Relaxed point defects in Tl3PmS3 (P21/m)

Each is one defect in a periodic cell, named by the atoms that it adds and removes. Nearby atoms may have rearranged, and its site needn't be the most stable one. Unless it was free, the lattice is the bulk crystal's, which may come from another functional.

One interstitial H atom (HPm8S24Tl24, charge +1), loosely relaxed in r2SCAN+rVV10:
57
Lattice="8.6057 -8.2128 -0.2669 -8.6057 -8.2128 0.2669 -7.4551 0 -11.4828" pbc="T T T"
H -11.637 -6.52 -10.876
Tl -4.683 -9.182 -10.219
Tl -4.693 -5.141 -10.206
Tl -4.947 -13.054 -10.043
Tl -13.379 -9.382 -9.974
Tl -0.559 -9.239 -9.979
S -2.659 -11.293 -9.927
S -2.613 -7.173 -9.949
Tl -9.087 -9.355 -9.818
Tl -9.148 -13.343 -9.715
S -11.229 -11.29 -9.673
S -11.286 -7.186 -9.739
Tl -9.103 -5.018 -9.691
Tl 1.611 -7.193 -7.624
Tl -6.995 -11.239 -7.346
Tl -6.947 -7.147 -7.348
Tl -6.933 -3.088 -7.315
Pm -2.616 -7.176 -7.164
S -4.574 -1.008 -7.15
S -4.599 -13.319 -7.14
Pm -2.63 -11.268 -7.138
S -4.572 -9.218 -7.134
S -4.551 -5.123 -7.094
Pm -2.625 -3.061 -7.149
S -0.712 -9.237 -7.041
S -0.713 -5.11 -7.044
S -9.359 -9.172 -6.882
Pm -11.278 -7.15 -6.807
S -9.351 -5.129 -6.789
S 1.901 -11.325 -4.651
S 1.865 -7.2 -4.702
Pm 3.774 -9.249 -4.59
S -6.759 -11.268 -4.454
S -2.904 -15.372 -4.366
S -6.708 -7.161 -4.407
S -2.856 -7.207 -4.361
Pm -4.868 -13.327 -4.317
S -2.901 -11.299 -4.343
Pm -4.831 -9.238 -4.328
Pm -4.776 -5.136 -4.283
S -2.862 -3.062 -4.34
Tl -0.484 -13.34 -4.1
Tl -0.451 -9.285 -4.124
Tl -0.465 -5.118 -4.121
Tl -9.092 -9.202 -3.894
S 3.815 -9.252 -1.81
Tl 1.703 -7.225 -1.757
S 3.744 -5.139 -1.811
Tl 1.713 -3.056 -1.772
Tl 1.826 -11.364 -1.708
S -4.767 -9.247 -1.536
Tl -2.528 -7.326 -1.498
Tl -6.837 -7.195 -1.467
Tl 5.844 -7.168 -1.509
S -4.668 -5.237 -1.465
Tl -2.757 -11.349 -1.292
Tl -2.696 -3.067 -1.26

One interstitial H atom (HPm8S24Tl24, charge -1), relaxed in r2SCAN+rVV10:
57
Lattice="8.6057 -8.2128 -0.2669 -8.6057 -8.2128 0.2669 -7.4551 0 -11.4828" pbc="T T T"
H -5.69 -3.023 -10.894
Tl -4.844 -5.077 -10.284
Tl -4.592 -13.447 -10.232
Tl -4.596 -9.16 -10.239
Tl -0.451 -9.281 -9.983
Tl -13.481 -9.245 -9.993
S -2.601 -11.296 -9.947
S -2.45 -7.235 -9.932
Tl -9.14 -13.298 -9.723
S -11.263 -11.277 -9.672
Tl -9.124 -9.295 -9.717
S -11.021 -7.132 -9.661
Tl -9.043 -5.076 -9.705
Tl 1.695 -7.21 -7.661
Tl -6.905 -11.31 -7.473
Tl -6.925 -7.175 -7.398
Tl -6.9 -3.08 -7.348
S -4.53 -13.371 -7.161
Pm -2.606 -11.294 -7.17
S -4.54 -9.23 -7.163
Pm -2.572 -7.194 -7.172
Pm -2.596 -3.086 -7.175
S -4.53 -5.144 -7.134
S -0.683 -5.129 -7.062
S -4.521 -1.02 -7.127
S -0.683 -9.262 -7.03
Pm -11.162 -7.188 -6.9
S -9.281 -9.255 -6.787
S -9.286 -5.106 -6.753
S 1.939 -11.293 -4.655
S 1.894 -7.217 -4.725
S -6.728 -11.303 -4.631
Pm 3.838 -9.231 -4.598
S -6.719 -7.154 -4.469
S -2.857 -15.363 -4.353
Pm -4.845 -13.337 -4.355
S -2.902 -11.286 -4.359
Pm -4.86 -9.246 -4.358
S -2.866 -7.226 -4.357
S -2.832 -3.08 -4.355
Pm -4.769 -5.144 -4.337
Tl -0.489 -13.317 -4.107
Tl -0.486 -9.259 -4.112
Tl -0.416 -5.11 -4.134
Tl -9.02 -9.276 -3.866
S 3.871 -9.212 -1.812
Tl 1.706 -7.235 -1.771
S 3.646 -5.096 -1.824
Tl 1.816 -11.285 -1.73
S -5.004 -9.266 -1.557
Tl 1.446 -3.095 -1.617
Tl -6.925 -7.112 -1.522
Tl 5.826 -7.062 -1.519
S -4.74 -5.15 -1.55
Tl -2.918 -11.267 -1.212
Tl -2.802 -7.314 -1.242
Tl -2.693 -3.077 -1.249

One interstitial H atom (HPm8S24Tl24, atomic moments summing to 0.6 μB), relaxed in r2SCAN+rVV10:
57
Lattice="8.6057 -8.2128 -0.2669 -8.6057 -8.2128 0.2669 -7.4551 0 -11.4828" pbc="T T T"
Tl -4.72 -9.238 -10.256
Tl -4.725 -13.358 -10.249
Tl -4.709 -5.149 -10.241
S -2.659 -11.297 -9.982
Tl -13.317 -9.217 -9.976
Tl -0.591 -9.229 -10.037
S -2.665 -7.195 -9.985
Tl -9.141 -13.263 -9.803
Tl -9.133 -9.32 -9.784
Tl -9.186 -5.138 -9.764
S -11.275 -11.288 -9.718
S -11.262 -7.177 -9.717
H -7.778 -11.281 -9.231
Tl 1.643 -7.201 -7.676
Tl -6.965 -7.176 -7.417
Tl -6.959 -3.077 -7.402
Tl -6.997 -11.301 -7.282
S -4.584 -13.348 -7.169
Pm -2.636 -11.295 -7.203
S -4.59 -9.246 -7.175
Pm -2.628 -7.189 -7.21
S -4.565 -5.135 -7.168
Pm -2.628 -3.084 -7.203
S -4.558 -1.026 -7.165
S -0.731 -9.241 -7.092
S -0.701 -5.123 -7.118
Pm -11.225 -7.187 -6.943
S -9.305 -9.256 -6.84
S -9.332 -5.127 -6.821
S 1.882 -11.29 -4.743
S 1.889 -7.191 -4.744
Pm 3.794 -9.244 -4.627
S -6.727 -7.187 -4.486
S -2.868 -15.398 -4.398
Pm -4.812 -13.353 -4.352
S -6.733 -11.299 -4.411
S -2.881 -11.289 -4.392
Pm -4.822 -9.234 -4.358
S -2.882 -7.189 -4.401
Pm -4.823 -5.13 -4.364
S -2.87 -3.085 -4.395
Tl -0.483 -13.343 -4.159
Tl -0.483 -9.24 -4.162
Tl -0.486 -5.147 -4.161
Tl -9.093 -9.24 -3.887
Tl 1.719 -11.29 -1.791
S 3.799 -9.244 -1.846
Tl 1.731 -7.196 -1.8
S 3.803 -5.137 -1.839
Tl 1.728 -3.092 -1.75
S -4.826 -9.238 -1.578
S -4.829 -5.14 -1.582
Tl -6.902 -7.187 -1.542
Tl 5.858 -7.184 -1.536
Tl -2.762 -11.282 -1.313
Tl -2.766 -7.193 -1.27
Tl -2.764 -3.096 -1.296

One interstitial H atom (HPm8S24Tl24, charge +1), loosely relaxed in HSE06:
57
Lattice="8.6057 -8.2128 -0.2669 -8.6057 -8.2128 0.2669 -7.4551 0 -11.4828" pbc="T T T"
H -11.654 -6.546 -10.849
Tl -4.661 -9.176 -10.203
Tl -4.668 -5.141 -10.192
Tl -4.926 -13.05 -10.029
Tl -13.362 -9.387 -9.954
Tl -0.564 -9.234 -9.966
S -2.656 -11.29 -9.898
S -2.605 -7.171 -9.914
Tl -9.084 -9.366 -9.801
Tl -9.153 -13.339 -9.698
S -11.274 -7.202 -9.709
Tl -9.11 -5.011 -9.676
S -11.225 -11.288 -9.644
Tl 1.616 -7.189 -7.588
Tl -6.991 -11.235 -7.306
Tl -6.942 -7.146 -7.309
Tl -6.93 -3.086 -7.28
Pm -2.628 -7.172 -7.152
S -4.585 -13.319 -7.125
Pm -2.643 -11.269 -7.132
S -4.555 -9.216 -7.121
S -0.75 -9.236 -7.052
S -4.535 -5.121 -7.085
S -0.749 -5.11 -7.053
Pm -2.635 -3.063 -7.144
S -4.558 -1.006 -7.134
S -9.4 -9.168 -6.891
Pm -11.291 -7.147 -6.795
S -9.389 -5.129 -6.8
S 1.902 -7.2 -4.696
S 1.938 -11.322 -4.65
Pm 3.787 -9.247 -4.593
S -2.914 -15.372 -4.38
S -6.717 -11.268 -4.444
S -2.917 -11.302 -4.357
S -6.673 -7.163 -4.4
S -2.865 -7.205 -4.376
S -2.877 -3.059 -4.356
Pm -4.854 -13.329 -4.324
Pm -4.813 -9.232 -4.333
Pm -4.764 -5.141 -4.29
Tl -0.456 -9.285 -4.162
Tl -0.47 -5.12 -4.16
Tl -0.485 -13.341 -4.141
Tl -9.095 -9.204 -3.932
S 3.81 -9.251 -1.841
Tl 1.709 -7.227 -1.776
S 3.74 -5.141 -1.844
Tl 1.72 -3.06 -1.784
Tl 1.829 -11.361 -1.73
S -4.773 -9.25 -1.567
Tl -2.561 -7.317 -1.517
Tl -6.824 -7.196 -1.483
Tl 5.821 -7.171 -1.524
S -4.68 -5.229 -1.497
Tl -2.781 -11.35 -1.308
Tl -2.723 -3.071 -1.279

One interstitial H atom (HPm8S24Tl24, atomic moments summing to 0.6 μB), relaxed in HSE06:
57
Lattice="8.6057 -8.2128 -0.2669 -8.6057 -8.2128 0.2669 -7.4551 0 -11.4828" pbc="T T T"
Tl -4.703 -13.35 -10.239
Tl -4.7 -9.241 -10.244
Tl -4.683 -5.141 -10.237
Tl -13.289 -9.221 -9.967
Tl -0.594 -9.226 -10.022
S -2.665 -7.199 -9.952
S -2.651 -11.294 -9.95
Tl -9.143 -13.265 -9.786
Tl -9.133 -9.31 -9.768
Tl -9.193 -5.134 -9.754
S -11.256 -11.286 -9.69
S -11.263 -7.169 -9.685
H -7.685 -11.257 -9.13
Tl 1.649 -7.2 -7.638
Tl -6.96 -7.172 -7.377
Tl -6.958 -3.076 -7.367
S -4.584 -13.34 -7.165
Tl -7.012 -11.297 -7.229
Pm -2.657 -11.294 -7.196
S -4.588 -9.252 -7.169
Pm -2.648 -7.191 -7.203
S -4.55 -5.132 -7.165
Pm -2.636 -3.082 -7.198
S -4.545 -1.03 -7.162
S -0.775 -9.241 -7.099
S -0.737 -5.126 -7.127
Pm -11.248 -7.185 -6.937
S -9.342 -9.25 -6.848
S -9.378 -5.127 -6.832
S 1.918 -11.293 -4.737
S 1.924 -7.193 -4.733
Pm 3.805 -9.246 -4.641
S -6.69 -7.187 -4.474
S -2.886 -15.4 -4.408
Pm -4.798 -13.358 -4.369
S -6.702 -11.3 -4.414
S -2.9 -11.291 -4.403
Pm -4.806 -9.23 -4.371
S -2.896 -7.19 -4.411
Pm -4.809 -5.13 -4.378
S -2.884 -3.085 -4.406
Tl -0.494 -13.347 -4.2
Tl -0.492 -9.247 -4.199
Tl -0.501 -5.154 -4.2
Tl -9.107 -9.24 -3.924
S 3.793 -9.248 -1.884
S 3.796 -5.139 -1.881
Tl 1.723 -11.296 -1.805
Tl 1.733 -7.202 -1.809
Tl 1.734 -3.094 -1.763
S -4.827 -9.242 -1.616
Tl -6.893 -7.19 -1.551
Tl 5.833 -7.19 -1.553
S -4.83 -5.141 -1.619
Tl -2.778 -11.288 -1.329
Tl -2.786 -7.197 -1.285
Tl -2.782 -3.096 -1.31

One interstitial H atom (HPm8S24Tl24, charge -1), loosely relaxed in HSE06:
57
Lattice="8.6057 -8.2128 -0.2669 -8.6057 -8.2128 0.2669 -7.4551 0 -11.4828" pbc="T T T"
H -5.695 -3.04 -10.894
Tl -4.806 -5.078 -10.27
Tl -4.571 -13.442 -10.215
Tl -4.578 -9.163 -10.225
Tl -0.463 -9.275 -9.964
Tl -13.445 -9.235 -9.973
S -2.595 -11.294 -9.912
S -2.445 -7.243 -9.903
Tl -9.15 -13.295 -9.712
Tl -9.135 -9.289 -9.708
Tl -9.054 -5.076 -9.686
S -11.257 -11.275 -9.642
S -11.012 -7.118 -9.63
Tl 1.702 -7.207 -7.623
Tl -6.897 -11.308 -7.437
Tl -6.921 -7.171 -7.359
Tl -6.897 -3.076 -7.303
S -4.515 -13.371 -7.151
Pm -2.625 -11.293 -7.157
S -4.525 -9.223 -7.152
Pm -2.583 -7.197 -7.168
Pm -2.611 -3.083 -7.17
S -4.513 -5.145 -7.117
S -0.725 -5.127 -7.071
S -4.505 -1.019 -7.105
S -0.721 -9.264 -7.035
Pm -11.179 -7.184 -6.897
S -9.322 -9.252 -6.795
S -9.325 -5.103 -6.758
S 1.941 -7.216 -4.715
S -6.692 -11.304 -4.632
S 1.973 -11.292 -4.646
Pm 3.853 -9.238 -4.604
S -6.669 -7.156 -4.457
S -2.878 -15.363 -4.367
Pm -4.833 -13.325 -4.371
S -2.909 -11.288 -4.363
Pm -4.848 -9.262 -4.369
S -2.891 -7.226 -4.369
S -2.842 -3.081 -4.37
Pm -4.755 -5.133 -4.341
Tl -0.417 -5.11 -4.171
Tl -0.492 -13.322 -4.141
Tl -0.49 -9.257 -4.147
Tl -9.021 -9.28 -3.901
S 3.641 -5.098 -1.86
S 3.865 -9.215 -1.843
Tl 1.712 -7.24 -1.787
Tl 1.815 -11.289 -1.745
Tl 1.438 -3.099 -1.66
S -5.008 -9.269 -1.588
S -4.747 -5.154 -1.578
Tl -6.921 -7.117 -1.536
Tl 5.807 -7.07 -1.536
Tl -2.821 -7.309 -1.253
Tl -2.717 -3.081 -1.269
Tl -2.934 -11.27 -1.223
